Relaxed surfaces of Sr2IrO4 (I4/mmm)

Miller indices refer to the conventional cell with roughly a = 3.9 Å, c = 12.6 Å. A slab's termination, or an adsorbate's site, needn't be the most stable one. Unless it was free, the lattice is the bulk crystal's, which may come from another functional.

A (001) slab (2 Ir, 8 O and 4 Sr atoms, net moment 0.4 μB), relaxed in RPBE:
14
Lattice="3.9824 0 0 0 3.9824 0 0 0 26.0203" pbc="T T F"
O 0 0 7.701
Sr 1.991 1.991 7.937
O 1.991 0 9.747
O 0 1.991 9.747
Ir 0 0 9.774
Sr 1.991 1.991 11.677
O 0 0 11.888
O 1.991 1.991 14.133
Sr 0 0 14.343
Ir 1.991 1.991 16.246
O 1.991 0 16.273
O 0 1.991 16.273
Sr 0 0 18.083
O 1.991 1.991 18.319

A (001) slab with H added as an adsorbate (1 H, 4 Ir, 16 O and 8 Sr atoms), relaxed in RPBE with the first 18 atoms held:
29
Lattice="3.9824 3.9824 0 -3.9824 3.9824 0 0 0 26.0203" pbc="T T F"
O 0 0 6.452
O 0 3.982 6.452
Sr -1.991 1.991 6.688
Sr 1.991 1.991 6.688
Ir 0 0 8.524
O 0 1.991 8.497
O -1.991 3.982 8.497
Ir 0 3.982 8.524
O 1.991 3.982 8.497
O 0 5.974 8.497
Sr -1.991 1.991 10.427
Sr 1.991 1.991 10.427
O 0 0 10.638
O 0 3.982 10.638
O -1.991 1.991 12.883
O 1.991 1.991 12.883
Sr 0 0 13.093
Sr 0 3.982 13.093
Ir 2.124 2.124 14.878
Ir -1.94 2.043 15.049
O 0.092 2.075 15.09
O -1.908 4.075 15.09
O 2.075 4.039 15.386
O 0.056 6.057 15.386
Sr 0.176 0.176 16.933
Sr -0.009 3.973 16.947
O -1.814 2.169 17.142
O 1.902 1.902 17.92
H 1.985 1.985 18.885

A (001) slab with H added as an adsorbate (1 H, 4 Ir, 16 O and 8 Sr atoms), relaxed in RPBE with the first 18 atoms held:
29
Lattice="3.9824 3.9824 0 -3.9824 3.9824 0 0 0 26.0203" pbc="T T F"
O 0 0 6.452
O 0 3.982 6.452
Sr -1.991 1.991 6.688
Sr 1.991 1.991 6.688
Ir 0 0 8.524
O 0 1.991 8.497
O -1.991 3.982 8.497
Ir 0 3.982 8.524
O 1.991 3.982 8.497
O 0 5.974 8.497
Sr -1.991 1.991 10.427
Sr 1.991 1.991 10.427
O 0 0 10.638
O 0 3.982 10.638
O -1.991 1.991 12.883
O 1.991 1.991 12.883
Sr 0 0 13.093
Sr 0 3.982 13.093
O 0.093 5.974 14.685
Ir -1.834 1.991 14.899
Ir -1.907 5.974 15.056
O -1.882 3.962 15.28
O 2.1 4.002 15.28
O 0.075 1.991 15.457
Sr 0.116 4.101 16.945
Sr 0.116 7.846 16.945
O -1.647 5.974 17.146
O 1.851 5.974 17.93
H 1.908 5.974 18.901

A (001) slab (4 Ir, 16 O and 8 Sr atoms), relaxed in RPBE with the first 18 atoms held:
28
Lattice="3.9824 3.9824 0 -3.9824 3.9824 0 0 0 26.0203" pbc="T T F"
O 0 0 6.452
O 0 3.982 6.452
Sr -1.991 1.991 6.688
Sr 1.991 1.991 6.688
Ir 0 0 8.524
O 0 1.991 8.497
O -1.991 3.982 8.497
Ir 0 3.982 8.524
O 1.991 3.982 8.497
O 0 5.974 8.497
Sr -1.991 1.991 10.427
Sr 1.991 1.991 10.427
O 0 0 10.638
O 0 3.982 10.638
O -1.991 1.991 12.883
O 1.991 1.991 12.883
Sr 0 0 13.093
Sr 0 3.982 13.093
O -0.002 5.974 14.664
O -2.002 3.982 15.026
O 1.98 3.982 15.026
Ir -1.986 5.974 15.021
Ir 1.985 5.974 15.021
O -0.001 1.991 15.446
Sr 0.004 4.066 16.893
Sr 0.004 7.881 16.893
O -1.789 5.974 17.098
O 1.79 5.974 17.099

A (001) slab with C added as an adsorbate (1 C, 4 Ir, 16 O and 8 Sr atoms, net moment 0.1 μB), relaxed in RPBE with the first 18 atoms held:
29
Lattice="3.9824 3.9824 0 -3.9824 3.9824 0 0 0 26.0203" pbc="T T F"
O 0 0 6.452
O 0 3.982 6.452
Sr -1.991 1.991 6.688
Sr 1.991 1.991 6.688
Ir 0 0 8.524
O 0 1.991 8.497
O -1.991 3.982 8.497
Ir 0 3.982 8.524
O 1.991 3.982 8.497
O 0 5.974 8.497
Sr -1.991 1.991 10.427
Sr 1.991 1.991 10.427
O 0 0 10.638
O 0 3.982 10.638
O -1.991 1.991 12.883
O 1.991 1.991 12.883
Sr 0 0 13.093
Sr 0 3.982 13.093
O 0 5.974 14.798
Ir -1.935 1.991 15.104
Ir 1.935 1.991 15.104
O -1.991 3.982 15.46
O 1.991 3.982 15.46
O 0 1.991 15.674
Sr 0 4.159 16.871
Sr 0 7.788 16.871
O -1.133 5.974 18.664
O 1.133 5.974 18.664
C 0 5.974 19.251

A (001) slab with C added as an adsorbate (1 C, 4 Ir, 16 O and 8 Sr atoms), relaxed in RPBE with the first 18 atoms held:
29
Lattice="3.9824 3.9824 0 -3.9824 3.9824 0 0 0 26.0203" pbc="T T F"
O 0 0 6.452
O 0 3.982 6.452
Sr -1.991 1.991 6.688
Sr 1.991 1.991 6.688
Ir 0 0 8.524
O 0 1.991 8.497
O -1.991 3.982 8.497
Ir 0 3.982 8.524
O 1.991 3.982 8.497
O 0 5.974 8.497
Sr -1.991 1.991 10.427
Sr 1.991 1.991 10.427
O 0 0 10.638
O 0 3.982 10.638
O -1.991 1.991 12.883
O 1.991 1.991 12.883
Sr 0 0 13.093
Sr 0 3.982 13.093
O 0 5.974 14.749
Ir -1.94 1.991 15.05
Ir 1.94 1.991 15.05
O -1.991 3.982 15.422
O 1.991 3.982 15.422
O 0 1.991 15.608
Sr 0 4.129 16.869
Sr 0 7.818 16.869
O -1.128 5.974 18.482
O 1.128 5.974 18.482
C 0 5.974 19.121

A (001) slab with C added as an adsorbate (1 C, 4 Ir, 16 O and 8 Sr atoms), relaxed in RPBE with the first 18 atoms held:
29
Lattice="3.9824 3.9824 0 -3.9824 3.9824 0 0 0 26.0203" pbc="T T F"
O 0 0 6.452
O 0 3.982 6.452
Sr -1.991 1.991 6.688
Sr 1.991 1.991 6.688
Ir 0 0 8.524
O 0 1.991 8.497
O -1.991 3.982 8.497
Ir 0 3.982 8.524
O 1.991 3.982 8.497
O 0 5.974 8.497
Sr -1.991 1.991 10.427
Sr 1.991 1.991 10.427
O 0 0 10.638
O 0 3.982 10.638
O -1.991 1.991 12.883
O 1.991 1.991 12.883
Sr 0 0 13.093
Sr 0 3.982 13.093
O -0.03 2.486 15.002
O 2.447 4.003 14.968
O -0.028 5.495 14.994
Ir 1.961 5.977 15.019
O -2.493 3.985 15.129
Ir 1.964 2.012 15.189
Sr -0.043 3.987 16.863
Sr 3.864 4.038 16.913
C 1.965 2.062 17.092
O 1.986 5.869 17.072
O -2.036 5.265 18.086

A (001) slab with N added as an adsorbate (4 Ir, 1 N, 16 O and 8 Sr atoms, net moment 2 μB), relaxed in RPBE with the first 18 atoms held:
29
Lattice="3.9824 3.9824 0 -3.9824 3.9824 0 0 0 26.0203" pbc="T T F"
O 0 0 6.452
O 0 3.982 6.452
Sr -1.991 1.991 6.688
Sr 1.991 1.991 6.688
Ir 0 0 8.524
O 0 1.991 8.497
O -1.991 3.982 8.497
Ir 0 3.982 8.524
O 1.991 3.982 8.497
O 0 5.974 8.497
Sr -1.991 1.991 10.427
Sr 1.991 1.991 10.427
O 0 0 10.638
O 0 3.982 10.638
O -1.991 1.991 12.883
O 1.991 1.991 12.883
Sr 0 0 13.093
Sr 0 3.982 13.093
O 0.022 1.994 14.684
O -1.988 4.004 14.684
Ir -1.945 2.037 15.035
Ir 2.02 2.02 14.986
O 2 4.005 15.427
O 0.023 5.982 15.427
Sr 0.07 0.07 16.884
Sr 0.072 4.055 17.038
O -1.709 2.273 17.084
O 1.802 1.802 17.283
N 2.475 2.475 18.196

A (001) slab with N added as an adsorbate (4 Ir, 1 N, 16 O and 8 Sr atoms, net moment 0.3 μB), relaxed in RPBE with the first 18 atoms held:
29
Lattice="3.9824 3.9824 0 -3.9824 3.9824 0 0 0 26.0203" pbc="T T F"
O 0 0 6.452
O 0 3.982 6.452
Sr -1.991 1.991 6.688
Sr 1.991 1.991 6.688
Ir 0 0 8.524
O 0 1.991 8.497
O -1.991 3.982 8.497
Ir 0 3.982 8.524
O 1.991 3.982 8.497
O 0 5.974 8.497
Sr -1.991 1.991 10.427
Sr 1.991 1.991 10.427
O 0 0 10.638
O 0 3.982 10.638
O -1.991 1.991 12.883
O 1.991 1.991 12.883
Sr 0 0 13.093
Sr 0 3.982 13.093
O 1.991 3.987 14.784
O -0.006 1.948 14.93
O 0.006 5.931 14.93
Ir 1.991 2.011 15.007
Ir -1.991 2.001 15.107
O -1.991 4.015 15.287
Sr 0.043 3.929 16.852
Sr -0.043 7.911 16.852
O 1.991 2.127 17.051
N -1.991 2.243 17.077
O 1.991 5.191 17.94

A (001) slab with OH added as an adsorbate (1 H, 4 Ir, 17 O and 8 Sr atoms, net moment 2.7 μB), relaxed in RPBE with the first 18 atoms held:
30
Lattice="3.9824 3.9824 0 -3.9824 3.9824 0 0 0 26.0203" pbc="T T F"
O 0 0 6.452
O 0 3.982 6.452
Sr -1.991 1.991 6.688
Sr 1.991 1.991 6.688
Ir 0 0 8.524
O 0 1.991 8.497
O -1.991 3.982 8.497
Ir 0 3.982 8.524
O 1.991 3.982 8.497
O 0 5.974 8.497
Sr -1.991 1.991 10.427
Sr 1.991 1.991 10.427
O 0 0 10.638
O 0 3.982 10.638
O -1.991 1.991 12.883
O 1.991 1.991 12.883
Sr 0 0 13.093
Sr 0 3.982 13.093
O 0.002 6.414 14.863
O -1.507 3.932 15.035
O 1.514 3.932 15.013
Ir -1.951 5.929 14.997
Ir 1.959 5.926 15.001
O 0.003 1.493 15.139
O 1.767 5.939 16.935
O -1.785 5.962 16.931
Sr 0.027 3.634 17.13
Sr 0.022 7.908 17.132
O 0.039 1.778 18.816
H -0.532 1.79 19.598

A (001) slab with H added as an adsorbate (1 H, 4 Ir, 16 O and 8 Sr atoms), relaxed in RPBE with the first 18 atoms held:
29
Lattice="3.9824 3.9824 0 -3.9824 3.9824 0 0 0 26.0203" pbc="T T F"
O 0 0 6.452
O 0 3.982 6.452
Sr -1.991 1.991 6.688
Sr 1.991 1.991 6.688
Ir 0 0 8.524
O 0 1.991 8.497
O -1.991 3.982 8.497
Ir 0 3.982 8.524
O 1.991 3.982 8.497
O 0 5.974 8.497
Sr -1.991 1.991 10.427
Sr 1.991 1.991 10.427
O 0 0 10.638
O 0 3.982 10.638
O -1.991 1.991 12.883
O 1.991 1.991 12.883
Sr 0 0 13.093
Sr 0 3.982 13.093
Ir -1.958 5.934 14.885
O 1.56 3.945 15.027
Ir 2.015 5.944 15.03
O 0.037 1.518 15.11
O 0.018 6.393 15.089
O -1.534 3.964 15.173
Sr 0.105 3.933 16.95
Sr -3.894 3.949 16.953
O 1.995 5.883 17.12
O -2.022 5.934 17.812
H -1.942 5.953 18.783

A (001) slab (4 Ir, 16 O and 8 Sr atoms), relaxed in RPBE with the first 18 atoms held:
28
Lattice="3.9824 3.9824 0 -3.9824 3.9824 0 0 0 26.0203" pbc="T T F"
O 0 0 6.452
O 0 3.982 6.452
Sr -1.991 1.991 6.688
Sr 1.991 1.991 6.688
Ir 0 0 8.524
O 0 1.991 8.497
O -1.991 3.982 8.497
Ir 0 3.982 8.524
O 1.991 3.982 8.497
O 0 5.974 8.497
Sr -1.991 1.991 10.427
Sr 1.991 1.991 10.427
O 0 0 10.638
O 0 3.982 10.638
O -1.991 1.991 12.883
O 1.991 1.991 12.883
Sr 0 0 13.093
Sr 0 3.982 13.093
O 0.001 1.538 15.025
Ir -1.99 1.997 15.013
Ir 1.992 1.996 15.014
O -1.531 3.989 15.032
O 1.534 3.988 15.027
O 0 6.437 15.034
Sr 0.006 0.008 16.922
Sr 0.011 3.988 16.922
O -1.987 1.998 17.083
O 1.988 2.003 17.081

A (001) slab with O added as an adsorbate (4 Ir, 17 O and 8 Sr atoms), relaxed in RPBE with the first 18 atoms held:
29
Lattice="3.9824 3.9824 0 -3.9824 3.9824 0 0 0 26.0203" pbc="T T F"
O 0 0 6.452
O 0 3.982 6.452
Sr -1.991 1.991 6.688
Sr 1.991 1.991 6.688
Ir 0 0 8.524
O 0 1.991 8.497
O -1.991 3.982 8.497
Ir 0 3.982 8.524
O 1.991 3.982 8.497
O 0 5.974 8.497
Sr -1.991 1.991 10.427
Sr 1.991 1.991 10.427
O 0 0 10.638
O 0 3.982 10.638
O -1.991 1.991 12.883
O 1.991 1.991 12.883
Sr 0 0 13.093
Sr 0 3.982 13.093
O -1.991 3.987 14.601
Ir -1.991 2.024 15.01
O -0.002 2.008 15.04
Ir -1.991 5.964 14.976
O 0.002 5.991 15.04
O 1.991 3.99 15.396
Sr 0.049 3.939 17.011
Sr 3.934 3.939 17.011
O -1.991 2.224 17.056
O -1.991 5.607 17.059
O 1.991 2.747 18.08

A (001) slab with O added as an adsorbate (4 Ir, 17 O and 8 Sr atoms, net moment 1.3 μB), relaxed in RPBE with the first 18 atoms held:
29
Lattice="3.9824 3.9824 0 -3.9824 3.9824 0 0 0 26.0203" pbc="T T F"
O 0 0 6.452
O 0 3.982 6.452
Sr -1.991 1.991 6.688
Sr 1.991 1.991 6.688
Ir 0 0 8.524
O 0 1.991 8.497
O -1.991 3.982 8.497
Ir 0 3.982 8.524
O 1.991 3.982 8.497
O 0 5.974 8.497
Sr -1.991 1.991 10.427
Sr 1.991 1.991 10.427
O 0 0 10.638
O 0 3.982 10.638
O -1.991 1.991 12.883
O 1.991 1.991 12.883
Sr 0 0 13.093
Sr 0 3.982 13.093
O 0.006 1.989 14.683
O -1.993 3.989 14.683
Ir -1.959 2.024 15.022
Ir 1.989 1.989 14.987
O 1.972 3.991 15.363
O 0.008 5.955 15.363
Sr 3.978 3.978 16.957
O 1.721 1.721 17.054
O -1.767 2.215 17.051
Sr 0.065 4.047 17.1
O 2.464 2.464 18.113

A (001) slab with Cl added as an adsorbate (1 Cl, 4 Ir, 16 O and 8 Sr atoms, net moment 2 μB), relaxed in RPBE with the first 18 atoms held:
29
Lattice="3.9824 3.9824 0 -3.9824 3.9824 0 0 0 26.0203" pbc="T T F"
O 0 0 6.452
O 0 3.982 6.452
Sr -1.991 1.991 6.688
Sr 1.991 1.991 6.688
Ir 0 0 8.524
O 0 1.991 8.497
O -1.991 3.982 8.497
Ir 0 3.982 8.524
O 1.991 3.982 8.497
O 0 5.974 8.497
Sr -1.991 1.991 10.427
Sr 1.991 1.991 10.427
O 0 0 10.638
O 0 3.982 10.638
O -1.991 1.991 12.883
O 1.991 1.991 12.883
Sr 0 0 13.093
Sr 0 3.982 13.093
O -1.991 3.982 14.581
Ir -1.991 2.028 15.009
O 0 1.991 14.956
Ir -1.991 5.937 15.009
O 0 5.974 14.956
O 1.991 3.982 15.351
O -1.991 2.331 16.963
O -1.991 5.633 16.963
Sr 0.046 3.982 17.199
Sr 3.936 3.982 17.199
Cl 1.991 3.982 19.333
